Relaxed surfaces of AgZn2InS4 (I-42m)

Miller indices refer to the conventional cell with roughly a = 5.6 Å, c = 11.2 Å. A slab's termination, or an adsorbate's site, needn't be the most stable one. Unless it was free, the lattice is the bulk crystal's, which may come from another functional.

A (101) slab with O added as an adsorbate (4 Ag, 4 In, 1 O, 16 S and 8 Zn atoms), relaxed in RPBE with the first 21 atoms held:
33
Lattice="5.7217 0 0 0 12.8129 0 0 0 24.639" pbc="T T F"
S 4.196 4.48 6.5
S 1.53 10.641 6.478
Ag 5.697 12.423 6.68
Zn 3.082 2.997 7.711
Zn 0.344 9.071 7.749
S 1.519 7.103 7.849
S 4.142 0.836 8.012
In 5.615 5.245 8.328
In 2.797 11.529 8.466
S 1.258 3.165 9.098
S 4.209 9.509 9.077
Zn 5.717 1.271 9.839
Zn 2.816 7.578 9.788
S 4.35 5.899 10.454
S 1.417 12.269 10.457
Ag 2.809 3.922 11.015
Ag 5.67 10.187 11.124
S 4.278 1.84 11.682
S 1.489 8.21 11.685
Zn 2.856 0.026 12.3
Zn 5.677 6.531 12.351
S 1.257 4.582 13.009
S 4.151 10.957 13.047
In 5.633 2.511 13.692
In 2.779 8.852 13.822
S 1.355 0.479 14.159
S 4.608 7.193 14.349
Zn 0.254 11.115 14.437
O 1.796 5.048 14.473
Zn 3.697 5.195 14.902
Ag 2.907 1.763 15.466
S 1.437 9.703 15.669
S 4.657 3.339 15.866

A (101) slab with O added as an adsorbate (4 Ag, 4 In, 1 O, 16 S and 8 Zn atoms), relaxed in RPBE with the first 21 atoms held:
33
Lattice="5.7217 0 0 0 12.8129 0 0 0 24.639" pbc="T T F"
S 4.196 4.48 6.5
S 1.53 10.641 6.478
Ag 5.697 12.423 6.68
Zn 3.082 2.997 7.711
Zn 0.344 9.071 7.749
S 1.519 7.103 7.849
S 4.142 0.836 8.012
In 5.615 5.245 8.328
In 2.797 11.529 8.466
S 1.258 3.165 9.098
S 4.209 9.509 9.077
Zn 5.717 1.271 9.839
Zn 2.816 7.578 9.788
S 4.35 5.899 10.454
S 1.417 12.269 10.457
Ag 2.809 3.922 11.015
Ag 5.67 10.187 11.124
S 4.278 1.84 11.682
S 1.489 8.21 11.685
Zn 2.856 0.026 12.3
Zn 5.677 6.531 12.351
S 1.365 4.62 13.074
S 4.135 10.946 13.051
In 5.66 2.599 13.674
In 2.723 8.897 13.813
S 1.296 0.502 14.112
S 4.391 7.034 14.293
Zn 3.226 5.042 14.416
Zn 0.188 11.207 14.484
Ag 2.863 1.625 15.543
S 4.391 3.46 15.668
S 1.608 10.008 15.912
O 2.673 10.997 16.42

A (101) slab with O added as an adsorbate (4 Ag, 4 In, 1 O, 16 S and 8 Zn atoms), relaxed in RPBE with the first 21 atoms held:
33
Lattice="5.7217 0 0 0 12.8129 0 0 0 24.639" pbc="T T F"
S 4.196 4.48 6.5
S 1.53 10.641 6.478
Ag 5.697 12.423 6.68
Zn 3.082 2.997 7.711
Zn 0.344 9.071 7.749
S 1.519 7.103 7.849
S 4.142 0.836 8.012
In 5.615 5.245 8.328
In 2.797 11.529 8.466
S 1.258 3.165 9.098
S 4.209 9.509 9.077
Zn 5.717 1.271 9.839
Zn 2.816 7.578 9.788
S 4.35 5.899 10.454
S 1.417 12.269 10.457
Ag 2.809 3.922 11.015
Ag 5.67 10.187 11.124
S 4.278 1.84 11.682
S 1.489 8.21 11.685
Zn 2.856 0.026 12.3
Zn 5.677 6.531 12.351
S 1.355 4.627 13.035
S 4.123 10.939 13.03
In 0.055 2.538 13.591
In 2.765 8.868 13.809
S 1.334 0.412 14.127
S 4.367 6.991 14.291
Zn 0.224 11.086 14.417
Zn 3.008 5.156 14.606
O 5.274 3.165 15.555
S 1.331 9.602 15.635
Ag 2.413 1.815 15.755
S 3.831 3.665 16.226

A (101) slab with S added as an adsorbate (4 Ag, 4 In, 17 S and 8 Zn atoms), relaxed in RPBE with the first 21 atoms held:
33
Lattice="5.7217 0 0 0 12.8129 0 0 0 24.639" pbc="T T F"
S 4.196 4.48 6.5
S 1.53 10.641 6.478
Ag 5.697 12.423 6.68
Zn 3.082 2.997 7.711
Zn 0.344 9.071 7.749
S 1.519 7.103 7.849
S 4.142 0.836 8.012
In 5.615 5.245 8.328
In 2.797 11.529 8.466
S 1.258 3.165 9.098
S 4.209 9.509 9.077
Zn 5.717 1.271 9.839
Zn 2.816 7.578 9.788
S 4.35 5.899 10.454
S 1.417 12.269 10.457
Ag 2.809 3.922 11.015
Ag 5.67 10.187 11.124
S 4.278 1.84 11.682
S 1.489 8.21 11.685
Zn 2.856 0.026 12.3
Zn 5.677 6.531 12.351
S 1.307 4.613 13.049
S 4.228 10.976 12.955
In 5.643 2.583 13.702
In 2.894 8.958 13.686
S 1.28 0.539 14.15
S 4.345 6.983 14.295
Zn 3.156 4.962 14.408
Zn 5.514 11.612 14.849
S 4.21 3.289 15.61
Ag 3.292 0.965 15.811
S 1.958 10.209 15.771
S 3.626 11.369 16.474

A (101) slab with S added as an adsorbate (4 Ag, 4 In, 17 S and 8 Zn atoms), relaxed in RPBE with the first 21 atoms held:
33
Lattice="5.7217 0 0 0 12.8129 0 0 0 24.639" pbc="T T F"
S 4.196 4.48 6.5
S 1.53 10.641 6.478
Ag 5.697 12.423 6.68
Zn 3.082 2.997 7.711
Zn 0.344 9.071 7.749
S 1.519 7.103 7.849
S 4.142 0.836 8.012
In 5.615 5.245 8.328
In 2.797 11.529 8.466
S 1.258 3.165 9.098
S 4.209 9.509 9.077
Zn 5.717 1.271 9.839
Zn 2.816 7.578 9.788
S 4.35 5.899 10.454
S 1.417 12.269 10.457
Ag 2.809 3.922 11.015
Ag 5.67 10.187 11.124
S 4.278 1.84 11.682
S 1.489 8.21 11.685
Zn 2.856 0.026 12.3
Zn 5.677 6.531 12.351
S 4.089 10.958 12.985
S 1.368 4.591 13.067
In 5.659 2.589 13.675
In 2.792 8.835 13.82
S 1.265 0.458 14.148
S 4.434 6.964 14.277
Zn 3.227 5.016 14.401
Zn 5.517 11.479 14.73
Ag 2.806 1.68 15.508
S 4.391 3.441 15.675
S 2.128 9.579 16.114
S 0.092 9.995 16.363

A (101) slab with S added as an adsorbate (4 Ag, 4 In, 17 S and 8 Zn atoms), relaxed in RPBE with the first 21 atoms held:
33
Lattice="5.7217 0 0 0 12.8129 0 0 0 24.639" pbc="T T F"
S 4.196 4.48 6.5
S 1.53 10.641 6.478
Ag 5.697 12.423 6.68
Zn 3.082 2.997 7.711
Zn 0.344 9.071 7.749
S 1.519 7.103 7.849
S 4.142 0.836 8.012
In 5.615 5.245 8.328
In 2.797 11.529 8.466
S 1.258 3.165 9.098
S 4.209 9.509 9.077
Zn 5.717 1.271 9.839
Zn 2.816 7.578 9.788
S 4.35 5.899 10.454
S 1.417 12.269 10.457
Ag 2.809 3.922 11.015
Ag 5.67 10.187 11.124
S 4.278 1.84 11.682
S 1.489 8.21 11.685
Zn 2.856 0.026 12.3
Zn 5.677 6.531 12.351
S 1.368 4.616 13.046
S 4.094 10.93 13.145
In 5.658 2.634 13.655
In 2.786 8.79 13.837
S 1.261 0.534 14.071
S 4.423 6.932 14.277
Zn 3.213 4.994 14.401
Zn 5.574 11.475 14.805
Ag 2.81 1.694 15.468
S 4.398 3.446 15.678
S 1.343 8.804 15.868
S 1.029 10.754 16.553

A (101) slab with S added as an adsorbate (4 Ag, 4 In, 17 S and 8 Zn atoms), relaxed in RPBE with the first 21 atoms held:
33
Lattice="5.7217 0 0 0 12.8129 0 0 0 24.639" pbc="T T F"
S 4.196 4.48 6.5
S 1.53 10.641 6.478
Ag 5.697 12.423 6.68
Zn 3.082 2.997 7.711
Zn 0.344 9.071 7.749
S 1.519 7.103 7.849
S 4.142 0.836 8.012
In 5.615 5.245 8.328
In 2.797 11.529 8.466
S 1.258 3.165 9.098
S 4.209 9.509 9.077
Zn 5.717 1.271 9.839
Zn 2.816 7.578 9.788
S 4.35 5.899 10.454
S 1.417 12.269 10.457
Ag 2.809 3.922 11.015
Ag 5.67 10.187 11.124
S 4.278 1.84 11.682
S 1.489 8.21 11.685
Zn 2.856 0.026 12.3
Zn 5.677 6.531 12.351
S 4.102 10.937 13.019
S 1.357 4.592 13.069
In 5.688 2.537 13.677
In 2.74 8.879 13.815
S 1.287 0.431 14.118
S 4.382 7.029 14.282
Zn 3.158 5.092 14.414
Zn 0.2 11.108 14.404
S 1.308 9.627 15.632
S 4.668 3.748 15.696
Ag 2.481 1.183 16.045
S 3.992 2.522 17.247

A (101) slab with S added as an adsorbate (4 Ag, 4 In, 17 S and 8 Zn atoms), relaxed in RPBE with the first 21 atoms held:
33
Lattice="5.7217 0 0 0 12.8129 0 0 0 24.639" pbc="T T F"
S 4.196 4.48 6.5
S 1.53 10.641 6.478
Ag 5.697 12.423 6.68
Zn 3.082 2.997 7.711
Zn 0.344 9.071 7.749
S 1.519 7.103 7.849
S 4.142 0.836 8.012
In 5.615 5.245 8.328
In 2.797 11.529 8.466
S 1.258 3.165 9.098
S 4.209 9.509 9.077
Zn 5.717 1.271 9.839
Zn 2.816 7.578 9.788
S 4.35 5.899 10.454
S 1.417 12.269 10.457
Ag 2.809 3.922 11.015
Ag 5.67 10.187 11.124
S 4.278 1.84 11.682
S 1.489 8.21 11.685
Zn 2.856 0.026 12.3
Zn 5.677 6.531 12.351
S 4.116 10.988 12.989
S 1.361 4.562 13.187
In 5.619 2.545 13.702
In 2.635 9.047 13.813
S 1.241 0.42 14.044
S 4.606 7.549 14.24
Zn 0.147 11.154 14.456
Zn 2.95 4.701 14.926
Ag 2.856 1.31 15.538
S 1.379 9.825 15.731
S 4.415 3.051 15.824
S 3.898 6.515 15.909

A (101) slab (4 Ag, 4 In, 16 S and 8 Zn atoms), relaxed in RPBE with the first 21 atoms held:
32
Lattice="5.7217 0 0 0 12.8129 0 0 0 24.639" pbc="T T F"
S 4.196 4.48 6.5
S 1.53 10.641 6.478
Ag 5.697 12.423 6.68
Zn 3.082 2.997 7.711
Zn 0.344 9.071 7.749
S 1.519 7.103 7.849
S 4.142 0.836 8.012
In 5.615 5.245 8.328
In 2.797 11.529 8.466
S 1.258 3.165 9.098
S 4.209 9.509 9.077
Zn 5.717 1.271 9.839
Zn 2.816 7.578 9.788
S 4.35 5.899 10.454
S 1.417 12.269 10.457
Ag 2.809 3.922 11.015
Ag 5.67 10.187 11.124
S 4.278 1.84 11.682
S 1.489 8.21 11.685
Zn 2.856 0.026 12.3
Zn 5.677 6.531 12.351
S 4.121 10.946 13.044
S 1.35 4.598 13.064
In 5.659 2.576 13.673
In 2.756 8.865 13.812
S 1.286 0.46 14.134
S 4.379 7.004 14.288
Zn 3.206 5.033 14.393
Zn 0.222 11.108 14.432
Ag 2.837 1.69 15.471
S 1.342 9.629 15.642
S 4.394 3.469 15.662
